Relaxed structures: Fm-3m KF(100) on I-42d AgAlS2(101)

10 cells of KF(100) on 4 of AgAlS2(101), with [021] along [010]; the film is strained by −0.4% and −3.2% in the plane and +0.9% along its normal. The learned potential PET-MAD placed the film on the substrate, for up to three pairs of terminations. DFT then relaxed up to 6 Å on each side of the interface, with the rest of the substrate held and the rest of the film rigid, and the same atoms of each slab alone.

The interface (32 Ag, 32 Al, 70 F, 70 K and 64 S atoms), relaxed in r2SCAN+rVV10:
268
Lattice="-11.415 0 0 0 -11.7561 0 0 0 51.2" pbc="T T F"
S -9.411 -9.18 6.83
S -3.704 -9.18 6.83
S -6.558 -3.302 6.83
S -0.85 -3.302 6.83
Ag -11.216 -10.603 7.307
Ag -5.509 -10.603 7.307
Ag -8.363 -4.724 7.307
Ag -2.655 -4.724 7.307
Ag -11.116 -7.869 8.088
Ag -5.409 -7.869 8.088
Ag -8.263 -1.991 8.088
Ag -2.555 -1.991 8.088
S -7.259 -11.469 8.636
S -1.552 -11.469 8.636
S -10.113 -5.591 8.636
S -4.405 -5.591 8.636
Al -8.637 -9.648 8.848
Al -2.93 -9.648 8.848
Al -5.784 -3.77 8.848
Al -0.076 -3.77 8.848
S -7.407 -7.872 9.574
S -1.7 -7.872 9.574
S -10.261 -1.994 9.574
S -4.554 -1.994 9.574
Al -8.556 -6.038 10.226
Al -2.849 -6.038 10.226
Al -11.41 -0.16 10.226
Al -5.703 -0.16 10.226
S -9.981 -10.221 10.612
S -4.273 -10.221 10.612
S -7.127 -4.343 10.612
S -1.419 -4.343 10.612
Ag -5.729 -8.303 11.449
Ag -0.021 -8.303 11.449
Ag -8.582 -2.425 11.449
Ag -2.875 -2.425 11.449
S -9.736 -6.497 12.084
S -4.029 -6.497 12.084
S -6.883 -0.619 12.084
S -1.175 -0.619 12.084
Ag -8.561 -10.559 12.708
Ag -2.854 -10.559 12.708
Ag -5.707 -4.681 12.708
Ag 0 -4.681 12.708
S -7.134 -8.621 13.551
S -1.427 -8.621 13.551
S -9.988 -2.743 13.551
S -4.281 -2.743 13.551
Al -8.561 -6.927 13.955
Al -2.854 -6.927 13.955
Al -5.707 -1.049 13.955
Al 0 -1.049 13.955
S -10.24 -10.989 14.579
S -4.532 -10.989 14.579
S -7.386 -5.112 14.579
S -1.679 -5.112 14.579
Al -5.707 -9.174 15.202
Al 0 -9.174 15.202
Al -8.561 -3.296 15.202
Al -2.854 -3.296 15.202
S -9.988 -7.48 15.606
S -4.281 -7.48 15.606
S -7.134 -1.602 15.606
S -1.427 -1.602 15.606
Ag -8.561 -11.42 16.45
Ag -2.854 -11.42 16.45
Ag -5.707 -5.542 16.45
Ag 0 -5.542 16.45
S -6.883 -9.604 17.074
S -1.175 -9.604 17.074
S -9.736 -3.726 17.074
S -4.029 -3.726 17.074
Ag -8.561 -7.788 17.697
Ag -2.854 -7.788 17.697
Ag -5.707 -1.91 17.697
Ag 0 -1.91 17.697
S -9.988 -11.728 18.541
S -4.281 -11.728 18.541
S -7.134 -5.85 18.541
S -1.427 -5.85 18.541
Al -5.707 -10.034 18.945
Al 0 -10.034 18.945
Al -8.561 -4.156 18.945
Al -2.854 -4.156 18.945
S -10.24 -8.219 19.569
S -4.532 -8.219 19.569
S -7.386 -2.341 19.569
S -1.679 -2.341 19.569
Al -5.707 -6.403 20.192
Al 0 -6.403 20.192
Al -8.561 -0.525 20.192
Al -2.854 -0.525 20.192
S -7.147 -10.58 20.59
S -1.428 -10.588 20.608
S -10 -4.7 20.602
S -4.305 -4.686 20.59
Ag -2.887 -8.665 21.51
Ag -8.553 -8.619 21.466
Ag -5.756 -2.762 21.523
Ag -0.003 -2.746 21.497
S -1.186 -6.83 22.045
S -4.045 -0.933 22.043
S -6.872 -6.811 22.064
S -9.73 -0.934 22.071
Ag -3.057 -5.232 22.74
Ag -5.975 -11.124 22.781
Ag -0.11 -10.965 22.779
Ag -8.755 -5.225 22.774
S -4.443 -9.134 23.45
S -1.59 -3.215 23.432
S -10.054 -9.008 23.474
S -7.304 -3.199 23.487
Al -0.042 -7.296 23.95
Al -2.892 -1.385 23.93
Al -5.772 -7.323 23.976
Al -8.585 -1.338 24.004
Al -2.518 -9.479 24.453
Al -11.097 -3.569 24.467
Al -5.402 -3.598 24.519
S -1.64 -11.47 24.759
S -7.405 -11.397 24.798
S -10.259 -5.571 24.783
S -4.524 -5.597 24.758
Al -8.59 -9.491 25.131
S -1.588 -7.813 25.463
S -10.114 -1.949 25.497
S -4.383 -1.944 25.463
S -7.178 -7.847 25.56
F -9.403 -9.635 26.626
K -10.338 -11.611 28.206
K -6.704 -10.263 28.216
K 0 -7.889 28.29
K -7.828 -6.509 28.339
K -4.473 -5.533 28.336
K -2.265 -0.858 28.302
K -3.356 -9.024 28.419
K -1.093 -4.41 28.429
F -6.743 -4.264 28.382
K -9.079 -3.174 28.37
K -5.639 -1.942 28.433
F -4.483 -11.352 28.452
F -1.057 -10.236 28.467
F -2.212 -6.718 28.544
F -10.192 -5.605 28.474
F -3.366 -3.206 28.529
F -0.012 -2.102 28.504
F -7.964 -0.758 28.474
F -5.682 -7.893 28.559
F -10.205 -11.361 30.962
F -6.837 -10.209 30.954
K -1.101 -10.247 31.046
F -11.312 -7.907 30.976
F -7.956 -6.734 30.989
K -6.778 -4.342 31.046
F -9.073 -3.18 31.042
K -7.948 -0.823 31.049
F -2.242 -0.818 31.044
K -4.522 -11.392 31.055
F -3.364 -9.054 31.076
K -5.638 -7.875 31.088
K -2.218 -6.706 31.094
K -10.224 -5.52 31.061
F -4.515 -5.53 31.054
F -1.079 -4.358 31.083
K -3.367 -3.175 31.078
K -11.372 -1.993 31.069
F -5.664 -1.988 31.076
K -9.073 -9.061 31.162
K -10.219 -11.404 33.718
F -4.512 -11.404 33.718
K -6.795 -10.229 33.718
F -1.087 -10.229 33.718
F -9.078 -9.053 33.718
K -3.37 -9.053 33.718
K -11.361 -7.877 33.718
F -5.653 -7.877 33.718
K -7.936 -6.702 33.718
F -2.229 -6.702 33.718
F -10.219 -5.526 33.718
K -4.512 -5.526 33.718
F -6.795 -4.351 33.718
K -1.087 -4.351 33.718
K -9.078 -3.175 33.718
F -3.37 -3.175 33.718
F -11.361 -1.999 33.718
K -5.653 -1.999 33.718
F -7.936 -0.824 33.718
K -2.229 -0.824 33.718
F -10.219 -11.404 36.379
K -4.512 -11.404 36.379
F -6.795 -10.229 36.379
K -1.087 -10.229 36.379
K -9.078 -9.053 36.379
F -3.37 -9.053 36.379
F -11.361 -7.877 36.379
K -5.653 -7.877 36.379
F -7.936 -6.702 36.379
K -2.229 -6.702 36.379
K -10.219 -5.526 36.379
F -4.512 -5.526 36.379
K -6.795 -4.351 36.379
F -1.087 -4.351 36.379
F -9.078 -3.175 36.379
K -3.37 -3.175 36.379
K -11.361 -1.999 36.379
F -5.653 -1.999 36.379
K -7.936 -0.824 36.379
F -2.229 -0.824 36.379
K -10.219 -11.404 39.04
F -4.512 -11.404 39.04
K -6.795 -10.229 39.04
F -1.087 -10.229 39.04
F -9.078 -9.053 39.04
K -3.37 -9.053 39.04
K -11.361 -7.877 39.04
F -5.653 -7.877 39.04
K -7.936 -6.702 39.04
F -2.229 -6.702 39.04
F -10.219 -5.526 39.04
K -4.512 -5.526 39.04
F -6.795 -4.351 39.04
K -1.087 -4.351 39.04
K -9.078 -3.175 39.04
F -3.37 -3.175 39.04
F -11.361 -1.999 39.04
K -5.653 -1.999 39.04
F -7.936 -0.824 39.04
K -2.229 -0.824 39.04
F -10.214 -11.399 41.714
K -4.503 -11.396 41.703
F -6.79 -10.223 41.714
K -1.078 -10.221 41.703
K -9.069 -9.045 41.703
F -3.365 -9.048 41.714
F -11.356 -7.872 41.714
K -5.644 -7.87 41.703
F -7.931 -6.697 41.714
K -2.22 -6.694 41.703
K -10.21 -5.518 41.703
F -4.507 -5.521 41.714
K -6.786 -4.343 41.703
F -1.082 -4.345 41.714
F -9.073 -3.17 41.714
K -3.361 -3.167 41.703
K -11.352 -1.992 41.703
F -5.648 -1.994 41.714
K -7.927 -0.816 41.703
F -2.224 -0.819 41.714
F -4.512 -11.404 44.346
F -1.088 -10.229 44.346
F -9.078 -9.053 44.346
F -5.654 -7.877 44.346
F -2.229 -6.702 44.346
F -10.22 -5.526 44.346
F -6.795 -4.351 44.346
F -3.371 -3.175 44.346
F -11.361 -1.999 44.346
F -7.937 -0.824 44.346
K -10.219 -11.404 44.368
K -6.794 -10.228 44.368
K -3.37 -9.053 44.368
K -11.36 -7.877 44.368
K -7.936 -6.701 44.368
K -4.511 -5.526 44.368
K -1.087 -4.35 44.368
K -9.077 -3.174 44.368
K -5.653 -1.999 44.368
K -2.228 -0.823 44.368

The strained slab of Fm-3m KF(100) alone (70 F and 70 K atoms), relaxed in r2SCAN+rVV10:
140
Lattice="-11.415 0 0 0 -11.7561 0 0 0 30.24" pbc="T T F"
K -10.219 -11.395 7.147
K -6.796 -10.225 7.122
K -3.372 -9.047 7.143
K -11.365 -7.871 7.125
F -5.659 -7.874 7.148
K -7.94 -6.698 7.129
K -4.514 -5.521 7.133
K -1.089 -4.343 7.137
K -9.08 -3.166 7.133
K -5.653 -1.994 7.141
K -2.23 -0.818 7.129
F -4.514 -11.399 7.16
F -1.09 -10.222 7.161
F -9.079 -9.049 7.152
F -2.232 -6.695 7.159
F -10.223 -5.522 7.151
F -6.798 -4.347 7.159
F -3.372 -3.17 7.158
F -11.363 -1.992 7.161
F -7.938 -0.817 7.16
F -10.222 -11.397 9.803
K -4.515 -11.4 9.808
F -6.8 -10.222 9.792
K -1.09 -10.223 9.808
K -9.079 -9.047 9.807
F -3.375 -9.047 9.799
F -11.364 -7.872 9.794
K -5.658 -7.874 9.806
F -7.941 -6.698 9.795
K -2.231 -6.697 9.809
K -10.222 -5.522 9.805
F -4.516 -5.523 9.795
K -6.798 -4.348 9.808
F -1.09 -4.345 9.797
F -9.082 -3.17 9.796
K -3.372 -3.172 9.81
K -11.363 -1.994 9.81
F -5.657 -1.995 9.799
K -7.937 -0.818 9.808
F -2.233 -0.818 9.796
K -10.222 -11.402 12.467
F -4.514 -11.402 12.467
K -6.797 -10.226 12.467
F -1.089 -10.226 12.467
F -9.08 -9.05 12.467
K -3.372 -9.05 12.467
K -11.363 -7.875 12.467
F -5.655 -7.875 12.467
K -7.938 -6.699 12.467
F -2.231 -6.699 12.467
F -10.222 -5.524 12.467
K -4.514 -5.524 12.467
F -6.797 -4.348 12.467
K -1.089 -4.348 12.467
K -9.08 -3.172 12.467
F -3.372 -3.172 12.467
F -11.363 -1.997 12.467
K -5.655 -1.997 12.467
F -7.938 -0.821 12.467
K -2.231 -0.821 12.467
F -10.222 -11.402 15.128
K -4.514 -11.402 15.128
F -6.797 -10.226 15.128
K -1.089 -10.226 15.128
K -9.08 -9.05 15.128
F -3.372 -9.05 15.128
F -11.363 -7.875 15.128
K -5.655 -7.875 15.128
F -7.938 -6.699 15.128
K -2.231 -6.699 15.128
K -10.222 -5.524 15.128
F -4.514 -5.524 15.128
K -6.797 -4.348 15.128
F -1.089 -4.348 15.128
F -9.08 -3.172 15.128
K -3.372 -3.172 15.128
K -11.363 -1.997 15.128
F -5.655 -1.997 15.128
K -7.938 -0.821 15.128
F -2.231 -0.821 15.128
K -10.222 -11.402 17.79
F -4.514 -11.402 17.79
K -6.797 -10.226 17.79
F -1.089 -10.226 17.79
F -9.08 -9.05 17.79
K -3.372 -9.05 17.79
K -11.363 -7.875 17.79
F -5.655 -7.875 17.79
K -7.938 -6.699 17.79
F -2.231 -6.699 17.79
F -10.222 -5.524 17.79
K -4.514 -5.524 17.79
F -6.797 -4.348 17.79
K -1.089 -4.348 17.79
K -9.08 -3.172 17.79
F -3.372 -3.172 17.79
F -11.363 -1.997 17.79
K -5.655 -1.997 17.79
F -7.938 -0.821 17.79
K -2.231 -0.821 17.79
F -10.216 -11.396 20.463
K -4.505 -11.394 20.452
F -6.792 -10.221 20.463
K -1.081 -10.218 20.452
K -9.071 -9.043 20.452
F -3.367 -9.045 20.463
F -11.358 -7.87 20.463
K -5.647 -7.867 20.452
F -7.933 -6.694 20.463
K -2.222 -6.692 20.452
K -10.213 -5.516 20.452
F -4.509 -5.518 20.463
K -6.788 -4.34 20.452
F -1.084 -4.343 20.463
F -9.075 -3.167 20.463
K -3.364 -3.165 20.452
K -11.354 -1.989 20.452
F -5.65 -1.992 20.463
K -7.93 -0.813 20.452
F -2.226 -0.816 20.463
K -10.221 -11.401 23.118
F -4.515 -11.402 23.095
K -6.797 -10.226 23.118
F -1.09 -10.226 23.095
F -9.081 -9.05 23.095
K -3.372 -9.05 23.118
K -11.363 -7.874 23.118
F -5.656 -7.875 23.095
K -7.938 -6.699 23.118
F -2.232 -6.699 23.095
F -10.222 -5.524 23.095
K -4.514 -5.523 23.118
F -6.798 -4.348 23.095
K -1.089 -4.348 23.118
K -9.08 -3.172 23.118
F -3.373 -3.172 23.095
F -11.364 -1.997 23.095
K -5.655 -1.996 23.118
F -7.939 -0.821 23.095
K -2.231 -0.821 23.118

The interface (32 Ag, 32 Al, 70 F, 70 K and 64 S atoms), relaxed in r2SCAN+rVV10:
268
Lattice="-11.415 0 0 0 -11.7561 0 0 0 51.2" pbc="T T F"
S -7.201 -11.403 6.88
S -1.493 -11.403 6.88
S -10.054 -5.525 6.88
S -4.347 -5.525 6.88
S -7.33 -7.783 7.681
S -1.622 -7.783 7.681
S -10.183 -1.905 7.681
S -4.476 -1.905 7.681
Al -8.199 -9.785 7.895
Al -2.491 -9.785 7.895
Al -11.052 -3.907 7.895
Al -5.345 -3.907 7.895
Al -8.584 -6.083 8.431
Al -2.877 -6.083 8.431
Al -5.731 -0.205 8.431
Al -0.023 -0.205 8.431
S -10.099 -10.155 8.951
S -4.392 -10.155 8.951
S -7.246 -4.277 8.951
S -1.538 -4.277 8.951
Ag -5.843 -8.171 9.691
Ag -0.136 -8.171 9.691
Ag -8.697 -2.293 9.691
Ag -2.989 -2.293 9.691
S -9.724 -6.502 10.359
S -4.016 -6.502 10.359
S -6.87 -0.624 10.359
S -1.163 -0.624 10.359
Ag -8.556 -10.562 10.939
Ag -2.848 -10.562 10.939
Ag -11.41 -4.684 10.939
Ag -5.702 -4.684 10.939
S -7.134 -8.621 11.829
S -1.427 -8.621 11.829
S -9.988 -2.743 11.829
S -4.281 -2.743 11.829
Al -8.561 -6.927 12.233
Al -2.854 -6.927 12.233
Al -5.707 -1.049 12.233
Al 0 -1.049 12.233
S -10.24 -10.989 12.856
S -4.532 -10.989 12.856
S -7.386 -5.112 12.856
S -1.679 -5.112 12.856
Al -5.707 -9.174 13.48
Al 0 -9.174 13.48
Al -8.561 -3.296 13.48
Al -2.854 -3.296 13.48
S -9.988 -7.48 13.884
S -4.281 -7.48 13.884
S -7.134 -1.602 13.884
S -1.427 -1.602 13.884
Ag -8.561 -11.42 14.727
Ag -2.854 -11.42 14.727
Ag -5.707 -5.542 14.727
Ag 0 -5.542 14.727
S -6.883 -9.604 15.351
S -1.175 -9.604 15.351
S -9.736 -3.726 15.351
S -4.029 -3.726 15.351
Ag -8.561 -7.788 15.975
Ag -2.854 -7.788 15.975
Ag -5.707 -1.91 15.975
Ag 0 -1.91 15.975
S -9.988 -11.728 16.818
S -4.281 -11.728 16.818
S -7.134 -5.85 16.818
S -1.427 -5.85 16.818
Al -5.707 -10.034 17.222
Al 0 -10.034 17.222
Al -8.561 -4.156 17.222
Al -2.854 -4.156 17.222
S -10.24 -8.219 17.846
S -4.532 -8.219 17.846
S -7.386 -2.341 17.846
S -1.679 -2.341 17.846
Al -5.707 -6.403 18.47
Al 0 -6.403 18.47
Al -8.561 -0.525 18.47
Al -2.854 -0.525 18.47
S -7.134 -10.587 18.873
S -1.427 -10.587 18.873
S -9.988 -4.709 18.873
S -4.281 -4.709 18.873
Ag -8.561 -8.649 19.717
Ag -2.854 -8.649 19.717
Ag -5.707 -2.771 19.717
Ag 0 -2.771 19.717
S -6.883 -6.833 20.341
S -1.175 -6.833 20.341
S -9.736 -0.955 20.341
S -4.029 -0.955 20.341
Ag -5.732 -10.905 20.998
Ag -0.037 -10.932 20.992
Ag -8.568 -5.036 20.962
Ag -2.853 -5.023 20.969
S -9.989 -8.985 21.778
S -4.268 -8.962 21.808
S -7.156 -3.084 21.8
S -1.412 -3.089 21.819
Al -5.714 -7.298 22.219
Al 0 -7.313 22.196
Al -8.589 -1.411 22.228
Al -2.858 -1.406 22.2
S -7.447 -11.324 22.847
S -10.258 -5.47 22.814
S -4.57 -5.442 22.806
S -1.728 -11.328 22.854
Al -8.64 -9.497 23.524
Al -5.808 -3.672 23.52
Al -0.022 -3.664 23.53
Al -2.927 -9.514 23.553
S -4.409 -1.874 23.801
S -7.186 -7.787 23.859
S -1.427 -7.819 23.859
S -10.073 -1.874 23.874
Ag -2.553 -5.588 24.21
Ag -11.169 -11.279 24.311
Ag -5.448 -11.344 24.279
Ag -8.352 -5.519 24.348
Ag -2.706 -2.879 25.075
S -3.807 -9.968 25.499
S -9.525 -9.918 25.495
S -6.607 -4.222 25.486
S -0.848 -4.235 25.511
Ag -11.098 -8.02 25.62
Ag -8.57 -2.795 25.556
Ag -6.07 -8.977 25.703
F -11.302 -7.157 27.757
F -6.665 -9.305 27.929
F -9.012 -2.371 27.851
K -7.923 -11.694 28.075
K -1.135 -9.495 28.247
K -2.164 -5.846 28.242
K -10.217 -4.724 28.165
K -11.335 -1.188 28.238
K -9.004 -8.262 28.304
K -5.568 -6.894 28.258
K -4.423 -10.591 28.427
K -3.345 -2.324 28.383
F -5.668 -1.123 28.444
F -10.213 -10.593 28.529
F -3.328 -8.159 28.499
F -7.949 -5.885 28.456
F -4.403 -4.65 28.472
K -6.704 -3.513 28.453
F -2.174 -0.052 28.466
F -1.034 -3.506 28.564
F -7.899 -11.744 30.893
F -10.176 -4.702 30.915
K -9.042 -2.34 30.945
K -2.164 -11.751 31.027
K -10.193 -10.588 31.033
F -4.483 -10.562 31.04
K -6.756 -9.4 30.954
F -1.041 -9.366 30.971
F -9.034 -8.227 30.968
K -3.331 -8.205 31.029
K -11.309 -7.053 30.977
F -5.636 -7.061 30.968
K -7.897 -5.871 31.019
F -2.143 -5.888 30.985
K -4.442 -4.708 31.031
F -6.767 -3.515 31.047
F -3.348 -2.333 31.037
F -11.291 -1.188 30.991
K -5.621 -1.157 31.024
K -1.055 -3.514 31.054
K -7.896 -11.752 33.661
F -2.188 -11.752 33.661
F -10.179 -10.577 33.661
K -4.471 -10.577 33.661
F -6.754 -9.401 33.661
K -1.047 -9.401 33.661
K -9.037 -8.226 33.661
F -3.33 -8.226 33.661
F -11.32 -7.05 33.661
K -5.613 -7.05 33.661
F -7.896 -5.874 33.661
K -2.188 -5.874 33.661
K -10.179 -4.699 33.661
F -4.471 -4.699 33.661
K -6.754 -3.523 33.661
F -1.047 -3.523 33.661
F -9.037 -2.348 33.661
K -3.33 -2.348 33.661
K -11.32 -1.172 33.661
F -5.613 -1.172 33.661
F -7.896 -11.752 36.322
K -2.188 -11.752 36.322
K -10.179 -10.577 36.322
F -4.471 -10.577 36.322
K -6.754 -9.401 36.322
F -1.047 -9.401 36.322
F -9.037 -8.226 36.322
K -3.33 -8.226 36.322
K -11.32 -7.05 36.322
F -5.613 -7.05 36.322
K -7.896 -5.874 36.322
F -2.188 -5.874 36.322
F -10.179 -4.699 36.322
K -4.471 -4.699 36.322
F -6.754 -3.523 36.322
K -1.047 -3.523 36.322
K -9.037 -2.348 36.322
F -3.33 -2.348 36.322
F -11.32 -1.172 36.322
K -5.613 -1.172 36.322
K -7.896 -11.752 38.983
F -2.188 -11.752 38.983
F -10.179 -10.577 38.983
K -4.471 -10.577 38.983
F -6.754 -9.401 38.983
K -1.047 -9.401 38.983
K -9.037 -8.226 38.983
F -3.33 -8.226 38.983
F -11.32 -7.05 38.983
K -5.613 -7.05 38.983
F -7.896 -5.874 38.983
K -2.188 -5.874 38.983
K -10.179 -4.699 38.983
F -4.471 -4.699 38.983
K -6.754 -3.523 38.983
F -1.047 -3.523 38.983
F -9.037 -2.348 38.983
K -3.33 -2.348 38.983
K -11.32 -1.172 38.983
F -5.613 -1.172 38.983
K -2.179 -11.745 41.646
K -10.17 -10.569 41.646
K -6.745 -9.393 41.646
K -3.321 -8.218 41.646
K -11.311 -7.042 41.646
K -7.887 -5.867 41.646
K -4.462 -4.691 41.646
K -1.038 -3.515 41.646
K -9.028 -2.34 41.646
K -5.604 -1.164 41.646
F -7.891 -11.747 41.657
F -4.466 -10.572 41.657
F -1.042 -9.396 41.657
F -9.032 -8.22 41.657
F -5.608 -7.045 41.657
F -2.183 -5.869 41.657
F -10.174 -4.694 41.657
F -6.749 -3.518 41.657
F -3.325 -2.342 41.657
F -11.315 -1.167 41.657
K -7.895 -11.752 44.312
F -2.189 -11.752 44.289
F -10.179 -10.577 44.289
K -4.471 -10.576 44.312
F -6.755 -9.401 44.289
K -1.046 -9.401 44.312
K -9.037 -8.225 44.312
F -3.33 -8.226 44.289
F -11.321 -7.05 44.289
K -5.612 -7.049 44.312
F -7.896 -5.874 44.289
K -2.188 -5.874 44.312
K -10.178 -4.698 44.312
F -4.472 -4.699 44.289
K -6.754 -3.523 44.312
F -1.047 -3.523 44.289
F -9.038 -2.347 44.289
K -3.329 -2.347 44.312
K -11.32 -1.171 44.312
F -5.613 -1.172 44.289
